Relaxed surfaces of IrO3 (R-3c)

Miller indices refer to the conventional cell with roughly a = 4.8 Å, c = 12.7 Å. A slab's termination, or an adsorbate's site, needn't be the most stable one. Unless it was free, the lattice is the bulk crystal's, which may come from another functional.

A (10-11) slab (12 Ir and 36 O atoms), relaxed in r2SCAN:
48
Lattice="4.8085 0 0 0 8.9429 0 0 0 26.1957" pbc="T T F"
O 2.609 1.354 6.514
O 4.143 6.25 6.682
O 0.762 2.623 7.893
Ir 2.254 1.732 8.14
Ir 4.756 6.07 8.246
O 1.499 5.072 8.45
O 3.82 0.632 8.582
O 3.123 3.101 9.035
O 0.718 7.585 8.976
O 1.509 0.951 9.653
O 3.868 5.55 9.748
Ir 4.674 0.009 10.123
Ir 2.295 4.497 10.153
O 0.755 3.472 10.475
O 3.153 7.892 10.489
O 3.957 1.458 11.122
O 1.531 5.92 11.131
O 3.15 3.894 11.724
O 0.75 8.321 11.665
Ir 4.72 2.89 12.103
Ir 2.32 7.348 12.127
O 1.48 1.865 12.457
O 3.877 6.325 12.478
O 0.678 4.323 13.098
O 3.076 8.795 13.098
O 3.877 2.322 13.718
O 1.48 6.781 13.739
Ir 2.32 1.298 14.069
Ir 4.72 5.757 14.093
O 0.75 0.326 14.531
O 3.15 4.752 14.471
O 1.531 2.726 15.064
O 3.957 7.188 15.074
O 3.153 0.754 15.707
O 0.755 5.174 15.721
Ir 2.295 4.149 16.043
Ir 4.674 8.637 16.073
O 3.868 3.096 16.448
O 1.509 7.695 16.542
O 0.718 1.061 17.22
O 3.123 5.545 17.161
O 3.82 8.014 17.614
O 1.499 3.574 17.746
Ir 4.756 2.576 17.95
Ir 2.254 6.914 18.056
O 0.762 6.023 18.302
O 4.143 2.396 19.514
O 2.609 7.292 19.682

A (21-31) slab (14 Ir and 42 O atoms), relaxed in r2SCAN with the first 24 atoms held:
56
Lattice="5.0768 0 0 -1.7548 10.7323 0 0 0 26.5246" pbc="T T F"
O 0.392 5.265 10.97
O 1.435 7.681 11.262
Ir 0 0 11.408
O 1.887 3.051 11.554
O 2.93 5.467 11.846
O 3.451 0.717 12.091
Ir 3.061 7.334 12.189
O 4.425 3.22 12.287
O 3.191 9.202 12.532
O 0.913 0.885 12.824
Ir 2.8 3.937 12.97
O -0.391 6.988 13.116
O 0.653 9.403 13.408
O 1.174 4.653 13.653
Ir 2.538 0.539 13.751
O 2.148 7.156 13.849
O 2.669 2.406 14.094
O 3.713 4.822 14.386
Ir 0.522 7.873 14.532
O 4.164 0.192 14.678
O 0.131 2.608 14.971
O -1.103 8.59 15.215
Ir 0.261 4.475 15.313
O 1.625 0.361 15.411
O 2.904 4.332 6.894
O 2.495 0.541 7.98
Ir 2.901 4.711 8.559
O -0.585 5.785 8.553
O 0.429 8.337 8.637
O 1.297 3.747 9.009
O 2.102 6.3 8.998
Ir 0.809 10.04 9.138
O 3.689 3.495 9.664
O 2.52 9.865 9.837
Ir 0.419 6.756 9.865
O 0.168 1.528 10.248
O -1.139 7.57 10.547
Ir 0.319 3.399 10.625
O -0.007 10.109 10.772
O 0.366 6.357 15.691
Ir 0.013 1.06 16.085
O 1.331 8.794 16.081
O 1.849 4.071 16.275
O 2.753 6.559 16.32
O 3.348 1.733 16.738
Ir 3.003 8.438 16.759
O 4.32 4.452 16.948
O 3.227 10.273 17.27
Ir 2.719 5.231 17.579
O 0.816 1.942 17.663
Ir 2.531 1.899 18.361
O 1.207 5.532 18.365
O 3.489 7.833 18.451
O 3.691 6.478 18.743
O 2.952 3.573 18.866
O 2.566 0.711 19.572
